Relaxed structures: P-1 Nb2Se9(001) on F-43m BeSe(100)

2 cells of Nb2Se9(001) on 10 of BeSe(100), with [110] along [02-1]; the film is strained by +0.5% and −3.9% in the plane and +1.2% along its normal. The learned potential PET-MAD placed the film on the substrate, for up to three pairs of terminations. DFT then relaxed up to 6 Å on each side of the interface, with the rest of the substrate held and the rest of the film rigid, and the same atoms of each slab alone.

The interface (70 Be, 24 Nb and 178 Se atoms), relaxed in r2SCAN+rVV10:
272
Lattice="-3.6455 10.9365 0 -10.9365 -3.6455 0 0 0 60.48" pbc="T T F"
Be -9.101 -1.821 7.311
Be -12.747 1.825 7.311
Be -5.456 1.825 7.311
Be -9.101 5.47 7.311
Be -5.456 9.116 7.311
Se -5.467 -0.166 7.387
Se -9.114 0.169 7.386
Se -1.823 0.169 7.386
Se -9.112 3.479 7.387
Se -1.821 3.479 7.387
Se -12.759 3.814 7.386
Se -5.468 3.814 7.386
Se -12.758 7.125 7.387
Se -5.467 7.125 7.387
Se -9.114 7.46 7.386
Be -10.935 -3.645 8.723
Be -10.936 -0.004 8.725
Be -7.29 0 8.723
Be -3.645 -0.004 8.725
Be -10.935 3.646 8.723
Be -7.29 3.641 8.725
Be -3.644 3.646 8.723
Be -10.936 7.287 8.725
Be -7.29 7.291 8.723
Be -3.645 7.287 8.725
Se -10.93 -1.826 10.032
Se -7.296 -1.824 10.028
Se -10.942 1.822 10.028
Se -7.284 1.82 10.032
Se -3.651 1.822 10.028
Se -10.93 5.465 10.032
Se -7.296 5.467 10.028
Se -3.639 5.465 10.032
Se -7.284 9.111 10.032
Se -3.651 9.113 10.028
Be -9.113 -1.823 11.317
Be -5.468 -1.822 11.308
Be -9.114 1.823 11.308
Be -5.468 1.823 11.317
Be -1.823 1.823 11.308
Be -12.759 5.469 11.308
Be -9.113 5.468 11.317
Be -5.468 5.469 11.308
Be -1.822 5.468 11.317
Be -5.468 9.114 11.317
Se -9.114 0 12.592
Se -5.468 0 12.592
Se -1.823 0 12.592
Se -12.759 3.646 12.592
Se -9.114 3.645 12.592
Se -5.468 3.646 12.592
Se -1.823 3.646 12.592
Se -12.759 7.291 12.592
Se -9.114 7.291 12.592
Se -5.468 7.291 12.592
Be -10.937 0 13.88
Be -7.291 0 13.88
Be -3.646 0 13.88
Be 0 0 13.88
Be -10.937 3.646 13.88
Be -7.291 3.646 13.88
Be -3.646 3.646 13.88
Be -10.937 7.291 13.88
Be -7.291 7.291 13.88
Be -3.646 7.291 13.88
Se -10.937 -1.823 15.169
Se -7.291 -1.823 15.169
Se -10.937 1.823 15.169
Se -7.291 1.823 15.169
Se -3.646 1.823 15.169
Se -10.937 5.468 15.169
Se -7.291 5.468 15.169
Se -3.646 5.468 15.169
Se -7.291 9.114 15.169
Se -3.646 9.114 15.169
Be -9.114 -1.823 16.458
Be -5.468 -1.823 16.458
Be -9.114 1.823 16.458
Be -5.468 1.823 16.458
Be -1.823 1.823 16.458
Be -12.759 5.468 16.458
Be -9.114 5.468 16.458
Be -5.468 5.468 16.458
Be -1.823 5.468 16.458
Be -5.468 9.114 16.458
Se -9.114 0 17.747
Se -5.468 0 17.747
Se -1.823 0 17.747
Se -12.759 3.646 17.747
Se -9.114 3.645 17.747
Se -5.468 3.646 17.747
Se -1.823 3.646 17.747
Se -12.759 7.291 17.747
Se -9.114 7.291 17.747
Se -5.468 7.291 17.747
Be -10.939 0.006 19.028
Be -7.284 0.005 19.038
Be -0.006 0.004 19.037
Be -10.94 3.644 19.034
Be -7.284 3.642 19.027
Be -10.933 7.282 19.024
Be -7.288 7.286 19.036
Be -3.646 0.024 19.061
Be -3.645 3.641 19.058
Be -3.65 7.266 19.058
Se -10.959 -1.811 20.298
Se -7.282 -1.846 20.304
Se -10.945 1.826 20.297
Se -7.245 1.83 20.297
Se -10.947 5.477 20.318
Se -7.286 5.453 20.302
Se -7.302 9.114 20.303
Se -3.653 9.105 20.319
Se -3.645 1.852 20.368
Se -3.65 5.444 20.379
Be -9.081 1.838 21.547
Be -9.142 -1.853 21.567
Be -9.091 5.446 21.596
Be -12.776 5.479 21.639
Be -9.105 9.099 21.635
Be -5.49 9.118 21.614
Be -12.722 1.829 21.679
Be -5.469 1.843 21.707
Be -1.797 1.896 21.674
Be -5.527 5.388 21.677
Se -8.923 -0.022 22.765
Se -9.252 3.638 22.848
Se -5.529 -0.026 22.94
Se -1.797 0.039 22.869
Se -5.644 7.255 22.925
Se -12.591 3.682 23.008
Se -12.986 7.31 22.972
Be -10.986 7.291 23.02
Se -8.984 7.259 22.971
Se -5.494 3.611 23.084
Se -1.787 3.703 23.052
Be -3.653 7.279 23.076
Be -10.744 0.456 23.642
Be -3.633 -0.368 23.787
Be -7.459 3.282 23.835
Se -7.085 9.09 25.391
Se -10.057 1.168 25.698
Se -7.899 2.155 25.812
Se -4.835 9.432 25.996
Se -11.34 4.92 26.9
Se -4.199 1.535 26.997
Se -9.097 6.925 27.239
Se -1.757 3.266 27.265
Nb -9.899 3.121 27.369
Nb -2.849 -0.364 27.499
Se -7.982 4.969 28.019
Se -0.778 1.26 28.156
Se -11.769 1.649 28.439
Se -8.218 8.979 28.519
Se -4.605 4.183 29.44
Nb -10.098 5.725 29.414
Se -11.856 7.702 29.405
Nb -2.9 2.162 29.454
Se -9.979 3.106 29.87
Se -2.971 -0.464 29.998
Se -12.53 5.785 30.547
Se -5.322 2.268 30.554
Se -12.048 -0.011 30.691
Se -8.391 7.259 30.665
Se -6.925 -0.848 31.384
Se -3.283 6.454 31.384
Nb -3.537 3.788 31.81
Nb -10.811 7.401 31.803
Se -1.92 1.776 31.915
Se -9.191 5.395 31.927
Se -5.277 -0.335 33.002
Se -12.568 3.31 33.002
Se -9.288 -2.588 33.241
Se -5.643 4.703 33.241
Se -8.004 2.039 33.284
Se -4.358 9.33 33.284
Se -9.925 0.74 33.395
Se -6.28 8.031 33.395
Nb -7.695 -0.492 34.003
Nb -4.049 6.799 34.003
Se -4.385 2.903 34.139
Se -2.431 4.651 34.086
Se -11.676 6.548 34.139
Se -9.722 8.296 34.086
Se -3.229 -0.03 35.616
Se -1.28 1.713 35.565
Se -10.52 3.615 35.616
Se -8.571 5.359 35.565
Nb -8.904 1.47 35.712
Nb -5.259 8.761 35.712
Se -6.669 0.241 36.315
Se -3.023 7.532 36.315
Se -8.589 -1.059 36.433
Se -4.944 6.232 36.433
Se -7.307 3.567 36.471
Se -3.661 10.858 36.471
Se -11.323 1.312 36.714
Se -7.677 8.603 36.714
Nb -2.135 0.874 37.916
Se -3.836 2.885 37.883
Nb -9.425 4.52 37.916
Se -11.127 6.53 37.883
Se -9.654 1.842 38.326
Se -6.009 9.133 38.326
Se -11.246 -1.233 39.032
Se -7.601 6.058 39.032
Se -4.477 1.007 39.111
Se -11.768 4.653 39.111
Se -2.421 5.222 39.827
Se -9.712 8.868 39.827
Nb -2.652 2.542 40.23
Nb -9.943 6.187 40.23
Se -0.947 0.531 40.258
Se -8.238 4.176 40.258
Se -11.687 2.105 41.441
Se -8.042 9.396 41.441
Se -7.123 0.834 41.724
Se -4.762 3.498 41.68
Se -12.053 7.144 41.68
Se -3.478 8.125 41.724
Se -9.044 -0.465 41.834
Se -5.399 6.826 41.834
Nb -6.814 -1.697 42.442
Nb -3.169 5.594 42.442
Se -1.551 3.446 42.526
Se -8.842 7.091 42.526
Se -3.505 1.698 42.579
Se -10.796 5.343 42.579
Se -0.4 0.508 44.005
Se -7.691 4.154 44.005
Se -9.639 2.411 44.055
Se -5.994 9.702 44.055
Nb -8.024 0.265 44.151
Nb -4.378 7.556 44.151
Se -5.788 -0.964 44.754
Se -2.143 6.327 44.754
Se -7.709 -2.264 44.872
Se -6.426 2.362 44.911
Se -4.063 5.027 44.872
Se -13.717 6.008 44.911
Se -10.442 0.107 45.153
Se -6.797 7.398 45.153
Se -2.878 1.622 46.305
Se -10.169 5.268 46.305
Nb -1.25 -0.384 46.363
Nb -8.541 3.261 46.363
Se -8.795 0.601 46.767
Se -5.149 7.892 46.767
Se -10.433 -2.421 47.524
Se -3.645 -0.268 47.507
Se -10.936 3.378 47.507
Se -6.788 4.87 47.524
Se -2.169 3.868 48.475
Se -9.46 7.513 48.475
Se -7.302 2.906 48.648
Se -3.656 10.197 48.648
Nb -1.849 1.189 48.755
Nb -9.14 4.834 48.755
Se -11.346 1.684 49.699
Se -7.7 8.975 49.699
Se -3.874 1.876 50.344
Se -11.165 5.521 50.344
Se -2.792 -0.139 50.93
Se -10.083 3.506 50.93
Se -11.221 -1.79 51.03
Nb -1.866 3.631 51.011
Se -7.576 5.501 51.03
Nb -9.157 7.277 51.011
Se -12.236 1.479 52.989
Se -8.591 8.77 52.989
Se -3.211 3.824 53.141
Se -10.502 7.47 53.141

The strained slab of P-1 Nb2Se9(001) alone (24 Nb and 108 Se atoms), relaxed in r2SCAN+rVV10:
132
Lattice="-3.6455 10.9365 0 -10.9365 -3.6455 0 0 0 43.2" pbc="T T F"
Se -8.862 3.264 7.508
Se -10.764 1.961 7.624
Se -7.047 9.007 7.79
Se -5.077 10.22 7.765
Se -4.363 1.56 9.606
Nb -2.971 -0.364 9.736
Nb -10.172 3.376 9.668
Se -1.796 3.352 9.75
Se -11.798 5.109 9.734
Se -9.434 7.163 9.716
Se -8.229 5.176 10.298
Se -0.893 1.266 10.454
Se -8.403 9.071 10.914
Se -11.358 1.479 10.954
Nb -2.895 2.12 11.902
Nb -10.224 5.771 11.899
Se -4.642 4.119 12.018
Se -12.051 7.696 12.07
Se -9.685 3.128 12.16
Se -2.781 -0.538 12.263
Se -5.297 2.161 13.097
Se -8.461 7.301 13.102
Se -12.059 -0.094 13.21
Se -12.563 5.731 13.215
Se -6.947 -0.875 13.94
Se -3.277 6.388 13.928
Se -1.968 1.698 14.409
Nb -3.545 3.726 14.362
Se -9.172 5.41 14.365
Nb -10.829 7.383 14.36
Se -5.279 -0.391 15.552
Se -12.57 3.255 15.552
Se -9.29 -2.643 15.791
Se -8.006 1.984 15.834
Se -5.645 4.647 15.791
Se -4.36 9.275 15.834
Se -9.927 0.684 15.945
Se -6.282 7.975 15.945
Nb -7.697 -0.548 16.552
Se -2.433 4.595 16.636
Nb -4.051 6.743 16.552
Se -9.724 8.241 16.636
Se -4.387 2.847 16.689
Se -11.678 6.493 16.689
Se -1.282 1.658 18.115
Se -8.573 5.303 18.115
Se -3.231 -0.085 18.166
Se -10.522 3.56 18.166
Nb -8.906 1.415 18.262
Nb -5.261 8.706 18.262
Se -6.671 0.186 18.865
Se -3.026 7.477 18.865
Se -8.591 -1.114 18.983
Se -7.309 3.512 19.021
Se -4.946 6.177 18.983
Se -3.663 10.803 19.021
Se -11.325 1.256 19.264
Se -7.679 8.547 19.264
Se -3.838 2.829 20.433
Se -11.129 6.475 20.433
Nb -2.136 0.819 20.466
Nb -9.427 4.464 20.466
Se -9.656 1.786 20.876
Se -6.011 9.077 20.876
Se -11.248 -1.289 21.582
Se -7.603 6.002 21.582
Se -4.479 0.952 21.661
Se -11.77 4.597 21.661
Se -2.423 5.167 22.377
Se -9.714 8.812 22.377
Se -0.949 0.476 22.808
Nb -2.654 2.486 22.78
Se -8.239 4.121 22.808
Nb -9.945 6.132 22.78
Se -11.689 2.05 23.991
Se -8.044 9.341 23.991
Se -4.764 3.443 24.23
Se -12.055 7.088 24.23
Se -7.125 0.779 24.274
Se -3.48 8.07 24.274
Se -9.046 -0.52 24.384
Se -5.401 6.771 24.384
Nb -6.816 -1.753 24.992
Nb -3.171 5.538 24.992
Se -3.507 1.642 25.129
Se -1.553 3.39 25.076
Se -10.798 5.287 25.129
Se -8.844 7.036 25.076
Se -0.402 0.453 26.555
Se -9.641 2.355 26.605
Se -7.693 4.098 26.555
Se -5.996 9.646 26.605
Nb -8.026 0.21 26.701
Nb -4.38 7.501 26.701
Se -5.79 -1.019 27.304
Se -2.145 6.272 27.304
Se -7.711 -2.319 27.422
Se -4.065 4.972 27.422
Se -6.428 2.307 27.461
Se -13.719 5.952 27.461
Se -10.444 0.051 27.703
Se -6.799 7.342 27.703
Se -2.88 1.567 28.855
Nb -8.543 3.206 28.913
Se -10.171 5.212 28.855
Nb -4.898 10.497 28.913
Se -8.797 0.545 29.317
Se -5.151 7.836 29.317
Se -10.435 -2.476 30.074
Se -3.647 -0.323 30.057
Se -10.938 3.322 30.057
Se -6.79 4.815 30.074
Se -2.171 3.812 31.025
Se -9.461 7.458 31.025
Se -7.304 2.851 31.198
Se -3.658 10.142 31.198
Nb -1.851 1.133 31.305
Nb -9.142 4.779 31.305
Se -11.348 1.629 32.249
Se -7.702 8.92 32.249
Se -3.876 1.82 32.894
Se -11.167 5.466 32.894
Se -2.794 -0.195 33.48
Se -10.085 3.451 33.48
Se -11.223 -1.846 33.58
Nb -1.868 3.576 33.561
Se -7.578 5.445 33.58
Nb -9.159 7.221 33.561
Se -12.238 1.423 35.539
Se -8.592 8.714 35.539
Se -3.213 3.769 35.691
Se -10.504 7.414 35.691
